Relaxed point defects in Ag2MgSnTe4 (I-42m)

Each is one defect in a periodic cell, named by the atoms that it adds and removes. Nearby atoms may have rearranged, and its site needn't be the most stable one. Unless it was free, the lattice is the bulk crystal's, which may come from another functional.

Ag in place of one Te atom (Ag13Mg6Sn6Te23, charge +1), relaxed in r2SCAN:
48
Lattice="3.2152 -9.6457 -6.5108 3.2152 9.6457 -6.5108 9.6457 -3.2152 6.5108" pbc="T T T"
Ag 6.4 -3.349 -9.78
Ag 9.797 -0.172 -9.463
Ag 6.265 3.402 -9.437
Te 7.927 -1.643 -8.183
Te 4.835 1.46 -8.234
Te 4.853 -4.903 -8.075
Mg 9.606 -3.284 -6.541
Mg 3.234 -3.219 -6.539
Sn 6.428 -0.018 -6.459
Sn 12.819 -0.039 -6.476
Mg 9.63 3.216 -6.46
Sn 6.386 6.421 -6.492
Sn 6.259 -6.591 -6.302
Te 7.995 -4.882 -4.879
Te 11.198 -1.62 -4.863
Te 4.821 4.776 -4.893
Te 14.408 -4.921 -4.816
Te 4.808 -1.593 -4.843
Te 8 1.593 -4.824
Ag 4.886 -7.92 -4.396
Ag 9.671 -6.415 -3.331
Ag 12.751 -3.283 -3.298
Ag 6.49 -3.186 -3.338
Ag 9.629 -0.005 -3.232
Ag 3.265 0.076 -3.244
Ag 6.405 3.221 -3.219
Te 11.228 -11.195 -1.671
Te 1.656 -1.609 -1.687
Te 11.252 1.634 -1.698
Te 8.076 4.8 -1.674
Te 8.098 -7.985 -1.627
Te 11.193 -4.834 -1.627
Te 4.888 -4.719 -1.622
Te 8.038 -1.63 -1.648
Te 4.747 1.698 -1.582
Mg 12.551 6.13 -0.238
Mg 6.405 0.032 -0.059
Mg 12.858 -0.041 -0.082
Sn 9.637 -3.199 0.012
Sn 9.614 3.156 -0.026
Te 11.297 -8.123 1.639
Te 11.263 -1.617 1.64
Te 4.74 -1.549 1.627
Te 8.051 1.575 1.643
Te 8.055 -4.793 1.686
Ag 9.701 -6.449 3.206
Ag 6.396 -3.153 3.214
Ag 9.708 0.024 3.249

Ag in place of one Te atom (Ag13Mg6Sn6Te23, charge +3), relaxed in r2SCAN:
48
Lattice="3.2152 -9.6457 -6.5108 3.2152 9.6457 -6.5108 9.6457 -3.2152 6.5108" pbc="T T T"
Ag 6.328 -3.367 -9.95
Ag 9.864 -0.222 -9.256
Ag 6.255 3.352 -9.177
Te 4.699 -4.88 -8.258
Te 7.828 -1.686 -8.255
Te 4.719 1.354 -8.282
Ag 8.222 1.679 -7.935
Sn 6.92 -5.888 -7.095
Mg 9.725 -3.139 -6.657
Sn 6.283 -0.123 -6.481
Sn 6.393 6.458 -6.466
Sn 12.874 -0.014 -6.441
Te 14.354 -4.948 -4.984
Te 4.794 4.753 -4.99
Te 8.136 -4.763 -4.915
Te 11.215 -1.589 -4.891
Te 7.995 1.505 -4.94
Te 4.741 -1.687 -4.803
Ag 9.679 -6.452 -3.368
Ag 12.7 -3.381 -3.44
Ag 6.449 -3.259 -3.373
Ag 3.13 0.057 -3.418
Ag 6.423 3.183 -3.393
Ag 9.574 -0.063 -3.261
Te 4.768 1.583 -1.797
Te 11.173 1.654 -1.824
Te 8.021 4.784 -1.787
Te 11.215 -11.1 -1.741
Te 11.175 -4.865 -1.675
Te 7.974 -1.673 -1.704
Te 1.715 -1.622 -1.733
Te 8.104 -7.894 -1.556
Te 4.957 -4.756 -1.545
Mg 12.322 5.934 -0.607
Mg 12.832 0.018 -0.244
Sn 9.64 -3.184 -0.06
Sn 9.529 3.123 -0.122
Mg 12.782 -6.45 0.013
Mg 6.385 -0.033 -0.049
Mg 6.581 -6.268 0.264
Te 11.286 -1.566 1.482
Te 7.99 1.559 1.575
Te 11.379 -8.205 1.718
Te 4.714 -1.524 1.675
Te 8.199 -4.672 1.821
Ag 9.659 -0.052 3.037
Ag 9.788 -6.504 3.209
Ag 6.376 -3.106 3.25

Ag in place of one Te atom (Ag13Mg6Sn6Te23, charge -1, atomic moments summing to 1.1 μB), relaxed in r2SCAN:
48
Lattice="3.2152 -9.6457 -6.5108 3.2152 9.6457 -6.5108 9.6457 -3.2152 6.5108" pbc="T T T"
Mg 6.502 0.081 -12.855
Ag 6.377 -3.294 -9.842
Ag 9.674 -0.168 -9.578
Ag 6.279 3.227 -9.575
Te 7.909 -1.654 -8.158
Te 4.758 1.486 -8.154
Te 4.862 -4.87 -8.14
Mg 9.669 -3.215 -6.551
Mg 3.264 -3.243 -6.531
Sn 6.418 -0.004 -6.462
Sn 6.307 -6.564 -6.358
Te 8.072 -4.815 -4.951
Te 14.463 -4.815 -4.859
Te 11.255 -1.584 -4.89
Te 4.853 4.835 -4.906
Te 4.818 -1.594 -4.83
Te 8.038 1.594 -4.844
Ag 4.83 -8.04 -4.586
Ag 9.639 -6.422 -3.353
Ag 12.76 -3.292 -3.292
Ag 6.484 -3.249 -3.338
Ag 6.448 3.259 -3.268
Ag 3.233 0.049 -3.219
Ag 9.659 -0.015 -3.228
Te 7.994 -7.983 -1.733
Te 4.903 -4.894 -1.748
Te 8.031 -1.638 -1.663
Te 4.81 1.701 -1.655
Te 11.261 1.659 -1.692
Te 8.098 4.85 -1.709
Te 11.351 -11.313 -1.628
Te 11.2 -4.868 -1.633
Te 1.528 -1.484 -1.647
Sn 9.662 -9.649 -0.082
Sn 3.217 -3.188 -0.119
Mg 6.423 0.065 -0.06
Mg 6.43 -6.449 -0.018
Sn 9.651 -3.203 -0.013
Mg 12.852 0.024 -0.018
Sn 9.662 3.248 -0.024
Te 8.043 -4.8 1.628
Te 11.252 -1.609 1.628
Te 4.778 -1.513 1.613
Te 8.082 1.615 1.616
Te 11.317 -8.089 1.653
Ag 9.708 -6.406 3.198
Ag 6.445 -3.109 3.184
Ag 9.657 0.006 3.264

Ag in place of one Te atom (Ag13Mg6Sn6Te23, charge -3), relaxed in r2SCAN:
48
Lattice="3.2152 -9.6457 -6.5108 3.2152 9.6457 -6.5108 9.6457 -3.2152 6.5108" pbc="T T T"
Ag 6.333 -3.307 -9.889
Ag 9.504 -0.401 -9.83
Ag 6.007 3.036 -9.84
Te 4.843 -4.87 -8.156
Te 7.873 -1.724 -8.096
Te 4.636 1.466 -8.082
Mg 9.778 -3.132 -6.551
Mg 3.256 -3.266 -6.523
Sn 6.398 0.001 -6.466
Sn 6.364 -6.549 -6.354
Mg 3.668 -9.186 -5.743
Te 8.186 -4.747 -5.015
Te 4.886 4.893 -4.97
Te 14.583 -4.689 -4.869
Te 11.345 -1.49 -4.934
Te 4.79 -1.593 -4.804
Te 8.029 1.61 -4.849
Ag 5.238 -7.613 -4.033
Ag 9.568 -6.492 -3.366
Ag 6.44 -3.348 -3.381
Ag 12.734 -3.334 -3.348
Ag 6.442 3.324 -3.267
Ag 9.66 -0.022 -3.239
Ag 3.158 0.002 -3.144
Te 4.896 -5.237 -2.019
Te 7.729 -8.025 -1.946
Te 11.181 -4.919 -1.672
Te 7.989 -1.669 -1.707
Te 4.86 1.673 -1.687
Te 11.255 1.661 -1.675
Te 8.135 4.889 -1.716
Te 1.34 -1.229 -1.451
Te 11.589 -11.515 -1.419
Sn 3.203 -3.209 -0.408
Sn 9.695 -9.632 -0.329
Mg 6.411 -6.481 -0.084
Sn 9.646 -3.217 -0.061
Mg 6.402 0.028 -0.034
Mg 12.828 0.063 0.041
Sn 9.69 3.29 0.062
Te 4.813 -1.68 1.531
Te 11.171 -7.999 1.607
Te 8.021 -4.814 1.564
Te 11.22 -1.629 1.623
Te 8.059 1.536 1.67
Ag 9.691 -6.266 3.327
Ag 6.584 -3.072 3.263
Ag 9.592 -0.093 3.353

Ag in place of one Te atom (Ag13Mg6Sn6Te23, charge +2, atomic moments summing to 0.6 μB), loosely relaxed in r2SCAN:
48
Lattice="3.2152 -9.6457 -6.5108 3.2152 9.6457 -6.5108 9.6457 -3.2152 6.5108" pbc="T T T"
Ag 6.262 -3.434 -9.88
Ag 9.86 -0.225 -9.254
Ag 6.247 3.352 -9.196
Te 4.716 1.361 -8.269
Te 4.652 -4.954 -8.187
Te 7.836 -1.689 -8.234
Ag 8.229 1.695 -7.938
Sn 7.314 -5.517 -7.523
Mg 9.678 -3.179 -6.535
Sn 6.293 -0.116 -6.47
Sn 6.384 6.443 -6.466
Sn 12.887 -0.005 -6.437
Te 14.364 -4.959 -4.989
Te 4.774 4.749 -4.984
Te 8.112 -4.801 -4.891
Te 11.234 -1.572 -4.869
Te 7.984 1.551 -4.941
Te 4.758 -1.696 -4.812
Ag 9.705 -6.429 -3.371
Ag 12.704 -3.4 -3.434
Ag 6.467 -3.262 -3.373
Ag 3.141 0.044 -3.439
Ag 9.542 -0.057 -3.277
Ag 6.346 3.14 -3.316
Te 11.155 1.646 -1.812
Te 7.99 4.797 -1.76
Te 11.201 -11.111 -1.746
Te 7.969 -1.671 -1.687
Te 1.715 -1.631 -1.738
Te 4.723 1.502 -1.745
Te 8.122 -7.9 -1.571
Te 11.193 -4.874 -1.643
Te 4.956 -4.76 -1.555
Mg 12.318 5.925 -0.619
Mg 12.806 0.004 -0.223
Sn 9.645 -3.182 -0.068
Mg 6.355 -0.012 -0.076
Sn 9.506 3.124 -0.111
Mg 12.845 -6.475 -0.018
Mg 6.597 -6.274 0.24
Te 11.265 -1.576 1.504
Te 7.973 1.546 1.564
Te 11.38 -8.181 1.718
Te 4.703 -1.537 1.672
Te 8.188 -4.673 1.81
Ag 9.647 -0.039 3.046
Ag 9.768 -6.505 3.219
Ag 6.358 -3.123 3.253

Ag in place of one Te atom (Ag13Mg6Sn6Te23, charge -2, atomic moments summing to 0.5 μB), relaxed in r2SCAN:
48
Lattice="3.2152 -9.6457 -6.5108 3.2152 9.6457 -6.5108 9.6457 -3.2152 6.5108" pbc="T T T"
Ag 6.356 -3.342 -9.892
Ag 9.588 -0.374 -9.762
Ag 6.02 3.141 -9.731
Te 4.852 -4.882 -8.144
Te 7.862 -1.7 -8.148
Te 4.655 1.437 -8.13
Mg 9.727 -3.167 -6.577
Mg 9.634 3.16 -6.562
Mg 3.25 -3.255 -6.527
Sn 6.397 -0.004 -6.469
Sn 6.319 -6.582 -6.37
Mg 3.599 -9.269 -5.885
Te 8.113 -4.786 -5.038
Te 4.892 4.879 -4.977
Te 11.298 -1.522 -4.942
Te 14.527 -4.748 -4.841
Te 4.782 -1.586 -4.814
Te 8.023 1.596 -4.845
Ag 5.249 -7.585 -4.025
Ag 9.562 -6.471 -3.388
Ag 6.437 -3.323 -3.382
Ag 12.687 -3.337 -3.345
Ag 6.432 3.306 -3.288
Ag 3.172 0.023 -3.152
Ag 9.652 -0.03 -3.24
Te 4.935 -5.219 -1.995
Te 7.769 -8.008 -1.917
Te 11.157 -4.919 -1.663
Te 7.994 -1.673 -1.701
Te 4.84 1.691 -1.663
Te 11.251 1.66 -1.683
Te 8.135 4.851 -1.711
Te 1.388 -1.269 -1.466
Te 11.553 -11.436 -1.437
Sn 3.248 -3.205 -0.361
Sn 9.671 -9.618 -0.268
Sn 9.638 -3.217 -0.043
Mg 6.426 0.043 -0.037
Mg 12.845 0.044 0.013
Sn 9.707 3.283 0.017
Te 11.185 -7.993 1.624
Te 8.024 -4.814 1.592
Te 4.851 -1.652 1.567
Te 11.234 -1.624 1.614
Te 8.102 1.604 1.639
Ag 9.695 -6.28 3.326
Ag 6.578 -3.096 3.292
Ag 9.616 -0.064 3.309

Ag in place of one Mg atom (Ag13Mg5Sn6Te24, charge -1), relaxed in r2SCAN:
48
Lattice="3.2152 -9.6457 -6.5108 3.2152 9.6457 -6.5108 9.6457 -3.2152 6.5108" pbc="T T T"
Ag 6.409 -3.232 -9.785
Te 4.844 -4.851 -8.155
Te 8.01 -1.595 -8.176
Te 4.837 1.584 -8.18
Sn 6.41 -6.437 -6.46
Mg 3.219 -3.224 -6.515
Mg 9.662 -3.204 -6.529
Sn 6.436 0.008 -6.52
Te 4.82 -8.037 -4.868
Te 8.052 -4.82 -4.863
Te 14.469 -4.83 -4.85
Te 4.845 -1.586 -4.864
Te 11.281 -1.584 -4.872
Te 8.027 1.598 -4.854
Te 4.85 4.841 -4.878
Ag 6.406 -9.636 -3.283
Ag 3.241 -6.43 -3.279
Ag 6.43 -3.23 -3.262
Ag 12.852 -3.249 -3.268
Ag 9.656 -0.003 -3.257
Ag 6.42 3.216 -3.251
Ag 9.636 -6.444 -3.25
Ag 3.215 -0.016 -3.237
Ag 12.872 3.211 -3.245
Te 8.028 -8.062 -1.657
Te 4.803 -4.81 -1.65
Te 1.607 -1.616 -1.663
Te 8.05 -1.626 -1.651
Te 8.059 4.8 -1.654
Te 11.237 -11.251 -1.643
Te 11.222 -4.805 -1.642
Te 4.79 1.639 -1.638
Te 11.216 1.639 -1.639
Sn 9.669 -9.647 -0.037
Mg 6.434 -6.425 -0.007
Sn 3.199 -3.181 -0.039
Sn 9.643 -3.206 0.018
Mg 6.415 0.003 -0.002
Mg 12.865 0.01 -0.018
Ag 12.856 6.421 -0.005
Sn 9.651 3.242 0.052
Te 4.806 -1.624 1.649
Te 11.237 -8.047 1.65
Te 8.046 -4.806 1.662
Te 11.254 -1.613 1.658
Te 8.043 1.603 1.659
Ag 6.43 -3.184 3.268
Ag 9.624 -0.019 3.277

Ag in place of one Sn atom (Ag13Mg6Sn5Te24, charge -3), relaxed in r2SCAN:
48
Lattice="3.2152 -9.6457 -6.5108 3.2152 9.6457 -6.5108 9.6457 -3.2152 6.5108" pbc="T T T"
Mg 6.421 -0.003 -12.952
Ag 6.509 -3.197 -9.734
Ag 9.605 -0.077 -9.745
Ag 6.359 3.218 -9.718
Te 4.832 -4.831 -8.169
Te 8.015 -1.592 -8.14
Te 4.838 1.599 -8.146
Mg 9.586 -3.158 -6.611
Mg 3.282 3.16 -6.605
Sn 6.425 -6.424 -6.5
Mg 3.276 -3.147 -6.461
Ag 6.424 0.009 -6.502
Sn 12.822 0.016 -6.487
Sn 6.438 6.395 -6.506
Mg 9.583 3.141 -6.434
Te 8.039 -4.819 -4.859
Te 4.83 -1.605 -4.875
Te 11.236 -1.623 -4.878
Te 8.024 1.594 -4.868
Te 4.829 4.806 -4.874
Te 4.83 -8.008 -4.806
Te 14.451 -4.83 -4.778
Ag 9.641 -6.431 -3.253
Ag 6.373 -3.195 -3.288
Ag 3.237 -0.078 -3.284
Ag 9.638 0.057 -3.319
Ag 6.471 3.185 -3.302
Ag 9.637 6.413 -3.26
Ag 12.872 -3.139 -3.201
Ag 12.864 3.192 -3.247
Te 8.029 -8.056 -1.669
Te 8.084 -1.638 -1.707
Te 4.787 1.631 -1.69
Te 11.223 -11.249 -1.619
Te 4.824 -4.83 -1.633
Te 11.236 -4.8 -1.649
Te 1.6 -1.624 -1.603
Te 11.233 1.616 -1.623
Te 8.041 4.8 -1.63
Mg 6.446 -0.005 -0.085
Sn 9.664 -3.191 0.013
Sn 9.674 3.249 0.007
Te 11.254 -8.026 1.607
Te 8.059 -4.821 1.637
Te 4.837 -1.606 1.609
Te 8.046 1.613 1.621
Te 11.275 -1.603 1.672
Ag 9.637 -0.014 3.262

Ag in place of one Sn atom (Ag13Mg6Sn5Te24, charge -2, atomic moments summing to 0.7 μB), relaxed in r2SCAN:
48
Lattice="3.2152 -9.6457 -6.5108 3.2152 9.6457 -6.5108 9.6457 -3.2152 6.5108" pbc="T T T"
Mg 6.418 -0.001 -12.948
Ag 9.636 -0.061 -9.761
Ag 6.367 3.212 -9.751
Ag 6.51 -3.206 -9.746
Te 4.831 -4.83 -8.175
Te 7.992 -1.549 -8.179
Te 4.865 1.564 -8.172
Mg 9.557 -3.14 -6.59
Mg 3.295 3.129 -6.575
Sn 6.424 -6.422 -6.515
Mg 3.256 -3.155 -6.469
Ag 6.432 0.013 -6.477
Sn 12.836 0.02 -6.499
Sn 6.441 6.412 -6.5
Mg 9.607 3.161 -6.436
Te 8.019 -4.816 -4.863
Te 4.829 -1.603 -4.889
Te 11.228 -1.595 -4.88
Te 8.037 1.591 -4.868
Te 4.852 4.797 -4.852
Te 4.848 -8.004 -4.82
Te 14.435 -4.849 -4.789
Ag 9.643 -6.418 -3.262
Ag 6.352 -3.205 -3.272
Ag 3.223 -0.091 -3.272
Ag 9.652 0.062 -3.288
Ag 6.486 3.182 -3.277
Ag 9.642 6.416 -3.254
Ag 12.861 -3.131 -3.236
Ag 12.852 3.195 -3.243
Te 8.04 -8.049 -1.664
Te 11.236 -4.792 -1.661
Te 8.074 -1.643 -1.706
Te 4.781 1.625 -1.693
Te 11.228 -11.247 -1.621
Te 4.802 -4.838 -1.622
Te 1.589 -1.634 -1.595
Te 11.25 1.607 -1.606
Te 8.039 4.814 -1.627
Mg 6.444 -0.004 -0.084
Sn 9.657 -3.196 0.001
Sn 9.659 3.231 0.011
Te 11.242 -8.03 1.625
Te 8.067 -4.807 1.647
Te 4.846 -1.608 1.62
Te 8.041 1.605 1.629
Te 11.269 -1.625 1.667
Ag 9.646 -0.018 3.256

Mg in place of one Te atom (Ag12Mg7Sn6Te23, charge +2), relaxed in r2SCAN:
48
Lattice="3.2152 -9.6457 -6.5108 3.2152 9.6457 -6.5108 9.6457 -3.2152 6.5108" pbc="T T T"
Ag 6.349 -3.297 -9.886
Ag 9.918 -0.25 -9.383
Ag 6.24 3.467 -9.316
Te 7.911 -1.65 -8.241
Te 4.783 1.471 -8.225
Te 4.879 -4.88 -8.147
Mg 9.746 -3.106 -6.672
Sn 6.41 -0.035 -6.515
Sn 6.262 6.477 -6.46
Sn 6.18 -6.655 -6.374
Sn 12.944 -0.094 -6.425
Mg 9.596 3.188 -6.306
Te 8.113 -4.803 -5.096
Te 14.361 -4.918 -4.982
Te 4.828 -1.655 -4.9
Te 11.237 -1.578 -4.853
Te 4.767 4.751 -4.919
Te 7.947 1.533 -4.806
Mg 6.446 -6.39 -3.476
Ag 9.546 -6.398 -3.358
Ag 6.518 -3.305 -3.434
Ag 3.351 0.086 -3.365
Ag 12.782 -3.317 -3.338
Ag 6.358 3.218 -3.266
Ag 9.589 -0.036 -3.218
Ag 12.885 3.175 -3.249
Te 11.246 -11.103 -1.802
Te 1.718 -1.599 -1.813
Te 11.18 -4.858 -1.69
Te 8.006 -1.695 -1.692
Te 11.177 1.627 -1.689
Te 8.053 4.773 -1.723
Te 8.042 -7.936 -1.561
Te 4.962 -4.748 -1.566
Te 4.735 1.687 -1.633
Mg 12.129 5.729 -0.842
Mg 12.879 -6.452 -0.094
Mg 12.79 -0.07 -0.101
Mg 6.349 -0.029 -0.128
Sn 9.645 -3.219 -0.034
Sn 9.487 3.092 -0.005
Te 11.238 -1.652 1.63
Te 4.753 -1.621 1.623
Te 7.917 1.518 1.639
Te 11.321 -8.095 1.661
Te 8.089 -4.796 1.697
Ag 9.762 0.11 3.134
Ag 6.441 -3.194 3.264

Mg in place of one Te atom (Ag12Mg7Sn6Te23, charge -2), loosely relaxed in r2SCAN:
48
Lattice="3.2152 -9.6457 -6.5108 3.2152 9.6457 -6.5108 9.6457 -3.2152 6.5108" pbc="T T T"
Mg 6.511 0.453 -12.396
Ag 6.126 2.389 -10.389
Ag 6.247 -3.377 -9.893
Ag 9.72 -0.478 -9.552
Te 7.789 -1.709 -8.135
Te 4.7 1.553 -8.086
Te 4.896 -4.938 -8.026
Mg 9.797 -3.073 -6.641
Mg 3.28 -3.31 -6.401
Sn 6.357 0.019 -6.441
Sn 6.574 -6.528 -6.325
Te 8.293 -4.659 -5.016
Te 4.861 4.946 -4.974
Te 11.313 -1.497 -4.904
Te 8.064 1.61 -4.893
Te 14.395 -4.777 -4.817
Te 4.804 -1.579 -4.733
Mg 5.486 -7.628 -3.878
Ag 9.617 -6.443 -3.378
Ag 6.426 -3.427 -3.363
Ag 6.49 3.359 -3.393
Ag 12.707 -3.269 -3.199
Ag 9.614 -0.009 -3.21
Ag 3.135 0.026 -3.084
Te 4.835 -5.356 -2.147
Te 7.867 -7.994 -1.861
Te 8.143 4.887 -1.766
Te 7.987 -1.718 -1.71
Te 4.909 1.735 -1.747
Te 11.224 1.677 -1.67
Te 11.205 -4.95 -1.573
Te 11.383 -11.367 -1.528
Te 1.281 -1.183 -1.436
Sn 3.143 -3.169 -0.447
Sn 9.697 -9.575 -0.136
Mg 6.378 -6.405 -0.131
Mg 6.441 0.066 -0.096
Sn 9.643 -3.219 -0.02
Sn 9.638 3.285 -0.007
Mg 12.826 0.081 0.054
Te 4.751 -1.551 1.47
Te 7.992 -4.811 1.584
Te 11.236 -1.622 1.638
Te 8.101 1.578 1.628
Te 11.243 -8.086 1.78
Ag 6.473 -3.003 3.127
Ag 9.673 -6.245 3.346
Ag 9.658 -0.044 3.348

Mg in place of one Te atom (Ag12Mg7Sn6Te23, charge -4), loosely relaxed in r2SCAN:
48
Lattice="3.2152 -9.6457 -6.5108 3.2152 9.6457 -6.5108 9.6457 -3.2152 6.5108" pbc="T T T"
Ag 6.513 -3.075 -9.876
Ag 9.764 -0.333 -9.63
Mg 6.835 0.328 -9.56
Te 4.86 -4.766 -8.33
Te 4.782 1.631 -8.076
Te 7.986 -1.63 -7.937
Sn 6.083 -6.686 -6.537
Mg 9.722 -3.33 -6.488
Mg 3.27 3.401 -6.489
Mg 9.661 3.128 -6.406
Mg 3.739 -8.851 -6.128
Sn 6.188 -0.104 -5.941
Te 7.921 -4.968 -5.103
Te 4.942 4.982 -4.967
Te 14.86 -4.353 -4.896
Te 11.254 -1.616 -4.898
Te 8.188 1.717 -4.631
Te 4.343 -2.086 -4.518
Ag 3.165 -6.597 -3.489
Ag 9.538 -6.501 -3.422
Ag 6.445 -3.442 -3.293
Ag 12.905 -3.221 -3.267
Ag 6.504 3.437 -3.26
Ag 9.743 -0.018 -3.154
Ag 3.159 0.055 -3.215
Te 4.972 -5.307 -1.831
Te 11.195 -4.879 -1.794
Te 7.998 -1.694 -1.763
Te 4.813 1.759 -1.786
Te 7.874 -7.994 -1.741
Te 8.202 4.93 -1.654
Te 11.518 -11.409 -1.588
Te 11.294 1.713 -1.618
Te 1.288 -1.102 -1.53
Sn 3.187 -3.165 -0.516
Sn 9.625 -9.729 -0.227
Mg 6.348 0.046 -0.161
Mg 12.79 -6.559 -0.113
Sn 9.697 -3.19 -0.108
Sn 9.774 3.361 0.195
Te 4.773 -1.602 1.457
Te 11.291 -1.564 1.526
Te 7.973 1.517 1.546
Te 11.175 -8.118 1.575
Te 8.134 -4.789 1.57
Ag 6.503 -3.095 3.113
Ag 9.611 -0.012 3.205
Ag 9.737 -6.314 3.323

Mg in place of one Te atom (Ag12Mg7Sn6Te23, charge +1, atomic moments summing to 0.6 μB), relaxed in r2SCAN:
48
Lattice="3.2152 -9.6457 -6.5108 3.2152 9.6457 -6.5108 9.6457 -3.2152 6.5108" pbc="T T T"
Ag 6.34 -3.297 -9.89
Ag 9.87 -0.256 -9.385
Ag 6.217 3.414 -9.311
Te 4.865 -4.879 -8.156
Te 7.889 -1.655 -8.227
Te 4.763 1.443 -8.204
Mg 9.762 -3.092 -6.672
Sn 6.408 -0.036 -6.491
Sn 6.319 6.479 -6.507
Sn 6.19 -6.65 -6.395
Mg 9.605 3.183 -6.345
Te 8.125 -4.782 -5.13
Te 14.327 -4.942 -4.959
Te 4.824 -1.657 -4.882
Te 11.266 -1.584 -4.863
Te 4.766 4.777 -4.923
Te 7.963 1.537 -4.804
Mg 6.447 -6.392 -3.506
Ag 9.545 -6.389 -3.377
Ag 6.515 -3.319 -3.429
Ag 3.326 0.093 -3.362
Ag 12.762 -3.331 -3.326
Ag 6.362 3.233 -3.285
Ag 9.608 -0.053 -3.228
Te 1.679 -1.513 -1.75
Te 11.316 -11.141 -1.74
Te 11.177 -4.885 -1.672
Te 8 -1.695 -1.691
Te 11.187 1.635 -1.701
Te 8.068 4.784 -1.739
Te 7.995 -7.923 -1.609
Te 4.966 -4.822 -1.604
Te 4.752 1.688 -1.648
Mg 12.1 5.705 -0.806
Mg 12.876 -6.473 -0.062
Mg 6.334 -0.037 -0.111
Mg 12.809 -0.046 -0.095
Sn 9.731 -9.672 0.046
Sn 9.632 -3.233 -0.034
Sn 9.476 3.082 -0.016
Te 11.238 -1.644 1.594
Te 7.915 1.511 1.637
Te 11.355 -8.084 1.712
Te 8.079 -4.808 1.693
Te 4.761 -1.585 1.659
Ag 9.749 0.081 3.135
Ag 9.708 -6.437 3.281
Ag 6.468 -3.154 3.266

Mg in place of one Te atom (Ag12Mg7Sn6Te23, charge -1, atomic moments summing to 0.7 μB), loosely relaxed in r2SCAN:
48
Lattice="3.2152 -9.6457 -6.5108 3.2152 9.6457 -6.5108 9.6457 -3.2152 6.5108" pbc="T T T"
Ag 6.311 -3.297 -9.904
Ag 9.822 -0.159 -9.297
Ag 6.168 3.262 -9.325
Te 4.847 -4.885 -8.154
Te 7.85 -1.637 -8.242
Te 4.685 1.37 -8.181
Mg 9.745 -3.123 -6.733
Sn 6.21 -6.712 -6.468
Mg 3.244 -3.299 -6.501
Sn 6.393 -0.038 -6.459
Mg 9.699 3.154 -6.421
Sn 12.962 0.014 -6.291
Te 8.121 -4.809 -5.214
Te 4.714 4.819 -4.967
Te 14.256 -4.953 -4.943
Te 4.804 -1.651 -4.843
Te 11.134 -1.694 -4.826
Te 8.006 1.561 -4.837
Mg 6.573 -6.655 -3.605
Ag 9.578 -6.369 -3.451
Ag 6.542 -3.319 -3.481
Ag 6.372 3.304 -3.396
Ag 12.651 -3.395 -3.297
Ag 3.251 0.089 -3.335
Ag 9.578 -0.061 -3.197
Te 5.126 -5.128 -1.87
Te 8.106 4.813 -1.813
Te 7.954 -1.711 -1.669
Te 4.822 1.694 -1.724
Te 11.2 1.666 -1.747
Te 11.377 -11.082 -1.635
Te 8.136 -7.939 -1.608
Te 11.146 -4.959 -1.597
Te 1.636 -1.325 -1.556
Mg 12.043 5.759 -0.752
Sn 3.279 -3.228 -0.123
Mg 6.274 -0.059 -0.077
Mg 12.819 -0.007 -0.106
Sn 9.457 3.077 -0.064
Sn 9.597 -3.249 -0.018
Te 11.238 -1.629 1.54
Te 7.92 1.493 1.597
Te 8.021 -4.766 1.717
Te 4.719 -1.455 1.744
Te 11.43 -7.927 1.9
Ag 9.743 0.06 3.11
Ag 6.486 -2.977 3.295
Ag 9.745 -6.245 3.395

Mg in place of one Ag atom (Ag11Mg7Sn6Te24, charge +1), relaxed in r2SCAN:
48
Lattice="3.2152 -9.6457 -6.5108 3.2152 9.6457 -6.5108 9.6457 -3.2152 6.5108" pbc="T T T"
Ag 6.42 -3.23 -9.769
Mg 6.429 3.213 -9.766
Ag 9.64 -0.019 -9.733
Te 4.82 -4.85 -8.18
Te 8.008 -1.608 -8.165
Te 4.835 1.586 -8.156
Sn 6.446 -6.38 -6.52
Mg 3.239 -3.182 -6.546
Mg 9.655 -3.224 -6.514
Sn 6.484 0.003 -6.484
Sn 12.851 -0.045 -6.526
Sn 6.39 6.45 -6.477
Te 4.84 -8.028 -4.866
Te 14.467 -4.841 -4.854
Te 4.845 -1.573 -4.87
Te 8.042 -4.84 -4.835
Te 11.256 -1.589 -4.844
Te 8.041 1.613 -4.832
Te 4.835 4.82 -4.842
Ag 9.671 -6.438 -3.253
Ag 6.426 -3.221 -3.287
Ag 12.857 -3.22 -3.287
Ag 3.225 0.009 -3.269
Ag 9.64 6.414 -3.272
Ag 9.634 -0.008 -3.236
Ag 6.42 3.199 -3.227
Ag 12.856 3.212 -3.226
Te 11.235 -11.249 -1.675
Te 8.076 -8.067 -1.659
Te 11.235 -4.788 -1.663
Te 1.636 -1.623 -1.672
Te 8.032 -1.639 -1.659
Te 11.218 1.628 -1.653
Te 8.051 4.805 -1.658
Te 4.802 -4.806 -1.636
Te 4.779 1.625 -1.64
Mg 6.469 -6.458 0.012
Sn 9.643 -3.204 -0.001
Mg 6.429 0.001 -0.006
Mg 12.83 0.027 0.007
Sn 9.636 3.225 0.006
Mg 12.838 6.404 -0.029
Te 11.247 -8.046 1.642
Te 8.056 1.615 1.649
Te 8.069 -4.817 1.654
Te 4.801 -1.623 1.658
Te 11.249 -1.625 1.653
Ag 9.641 -0.016 3.235
